Relaxed point defects in SrSiO3 (C2/c)

Each is one defect in a periodic cell, named by the atoms that it adds and removes. Nearby atoms may have rearranged, and its site needn't be the most stable one. Unless it was free, the lattice is the bulk crystal's, which may come from another functional.

One interstitial F atom (FO54Si18Sr18, net moment 1 μB), relaxed in r2SCAN with the lattice free:
91
Lattice="4.0026 -0.0042 -10.1894 -16.3504 0.014 10.1847 -1.8398 10.7342 20.3824" pbc="T T T"
O 0.961 0.483 -3.966
O -2.868 0.728 -3.877
Si 0.975 1.221 -2.555
Si -6.68 0.336 -2.504
Si -3.593 0.32 -2.528
O -5.135 0.971 -2.543
O -0.338 2.246 -2.53
O -7.261 0.702 -1.064
O -3.011 0.656 -1.075
Sr -1.083 1.733 0.019
Sr -5.107 1.85 0.02
O 1.167 2.925 1.088
O -3.213 2.919 1.201
O -0.993 2.649 2.549
Si 0.556 3.286 2.518
O 0.332 4.942 2.535
O -8.568 1.319 2.637
O -5.92 1.332 2.55
Si -7.237 2.357 2.575
Si -2.537 3.291 2.596
O -3.141 2.931 4.028
O -7.203 3.108 3.976
Sr -13.271 1.732 5.084
Sr -5.086 1.814 5.1
Sr 1.078 5.373 5.114
Sr -3.089 5.453 5.1
Sr -9.256 1.932 5.173
O -0.871 4.254 6.159
O -11.404 0.73 6.32
O -9.228 4.092 6.257
O -5.222 4.277 6.277
O 0.991 7.811 6.31
O -14.048 2.255 7.612
Si -1.476 3.904 7.591
O -3.017 4.543 7.642
Si -4.562 3.903 7.68
Si -9.192 4.797 7.683
O -7.862 5.8 7.657
O -15.358 0.496 9.039
O -13.15 4.282 8.985
O -9.166 4.042 9.084
O -5.161 4.259 9.116
O -2.968 7.647 9.072
Sr -13.251 1.867 10.088
Sr -11.27 5.304 10.229
Sr -7.095 5.373 10.214
Sr -2.937 5.447 10.185
Sr -0.938 8.959 10.227
O -11.281 3.087 11.35
O -9.044 6.474 11.284
O -5.02 6.701 11.335
O -1.053 6.478 11.388
O 1.121 10.292 11.358
Si -4.992 5.967 12.749
Si -9.66 6.854 12.707
O -6.319 4.952 12.767
O -11.205 6.209 12.751
Si -12.744 6.865 12.787
O -0.189 8.515 12.769
O -15.145 2.932 14.113
O -9.005 6.503 14.119
O -2.856 10.034 14.128
O -13.343 6.515 14.224
O -4.965 6.702 14.161
Sr -11.121 5.321 15.291
Sr -0.916 9.015 15.315
F -6.875 10.243 15.312
Sr -4.876 8.861 15.357
Sr -9.099 8.956 15.35
O -11.043 7.815 16.385
O -7.012 7.594 16.463
Si -11.637 7.458 17.822
Si -6.979 8.383 17.842
O -5.652 9.392 17.846
O -14.516 5.817 17.915
Si -14.722 7.471 17.911
O -13.177 8.109 17.873
O -8.306 9.406 17.858
O -10.967 7.819 19.219
O -15.333 7.854 19.334
Sr -9.033 8.853 20.321
Sr -13.126 9.044 20.361
O -11.058 10.189 21.229
O -6.943 10.038 21.496
Si -10.58 10.45 22.718
O -13.915 8.499 22.857
Si -15.206 9.54 22.939
Si -7.534 10.411 22.926
O -9.105 9.783 22.998
O -11.746 9.78 23.626
O -15.17 10.252 24.365

One interstitial Fe atom (FeO54Si18Sr18, net moment 4 μB), relaxed in r2SCAN with the lattice free:
91
Lattice="4.0238 -0.0007 -10.1385 -16.3928 0.0049 10.1511 -1.8667 10.7497 20.2701" pbc="T T T"
O -3.022 0.672 -3.957
O 0.987 0.448 -3.945
Si -6.727 0.284 -2.488
Si -3.629 0.292 -2.535
O -5.181 0.922 -2.499
Si 1.007 1.197 -2.543
O -0.313 2.221 -2.538
O -7.344 0.642 -1.058
O -2.976 0.653 -1.124
Sr -1.023 1.75 -0.038
Sr -5.196 1.875 -0.034
O 1.143 2.912 1.064
O -3.226 2.756 1.217
Fe -3.108 0.57 1.956
Si 0.552 3.274 2.503
O -2.338 4.868 2.457
O 0.318 4.928 2.506
O -8.54 1.342 2.556
O -5.897 1.357 2.558
Si -7.223 2.366 2.551
O -0.985 2.627 2.565
Si -2.557 3.202 2.618
O -7.206 3.113 3.955
O -3.147 3.044 4.098
Sr -13.307 1.678 5.065
Sr -9.266 1.842 5.095
Sr -5.096 1.777 5.067
Sr -3.1 5.441 5.058
O -0.85 4.227 6.142
O -11.394 0.669 6.248
O -9.227 4.028 6.21
O -5.236 4.262 6.239
O 0.939 7.795 6.233
O -14.061 2.214 7.597
Si -4.562 3.88 7.628
Si -1.47 3.869 7.562
O -3.016 4.512 7.598
Si -9.202 4.776 7.611
O -7.881 5.795 7.589
O -15.379 0.469 9.024
O -9.175 4.051 9.029
O -13.188 4.241 8.984
O -3.004 7.628 9.026
O -5.169 4.221 9.066
Sr -13.312 1.778 10.15
Sr -7.116 5.375 10.128
Sr -2.952 5.42 10.127
Sr -0.938 8.849 10.098
Sr -11.288 5.288 10.152
O -9.064 6.487 11.188
O -5.064 6.672 11.244
O -11.257 3.094 11.271
O -1.051 6.463 11.3
O 1.013 10.323 11.293
Si -5.059 5.911 12.645
Si -9.682 6.877 12.607
O -11.212 6.197 12.667
Si -12.761 6.823 12.722
O -0.183 8.474 12.716
O -15.164 2.913 14.048
O -9.009 6.541 14.014
O -13.369 6.45 14.147
O -5.069 6.644 14.059
O -2.987 9.99 14.146
Sr -15.322 5.349 15.213
Sr -11.149 5.301 15.199
Sr -4.992 8.846 15.193
Sr -9.113 8.926 15.194
Sr -0.962 9.024 15.195
O -7.072 7.617 16.349
O -11.065 7.801 16.276
Si -11.686 7.452 17.698
O -13.233 8.089 17.727
O -5.725 9.381 17.736
O -14.553 5.787 17.771
Si -14.775 7.441 17.777
Si -7.051 8.365 17.751
O -8.377 9.378 17.768
O -11.039 7.828 19.108
O -15.368 7.806 19.214
Sr -9.15 8.867 20.28
Sr -13.157 9.009 20.255
O -11.278 10.062 21.434
O -6.79 10.131 21.395
O -13.963 8.527 22.693
O -9.031 9.819 22.709
Si -10.583 10.427 22.824
Si -7.472 10.458 22.825
Si -15.292 9.55 22.853
O -11.159 10.041 24.262
O -15.099 10.181 24.306
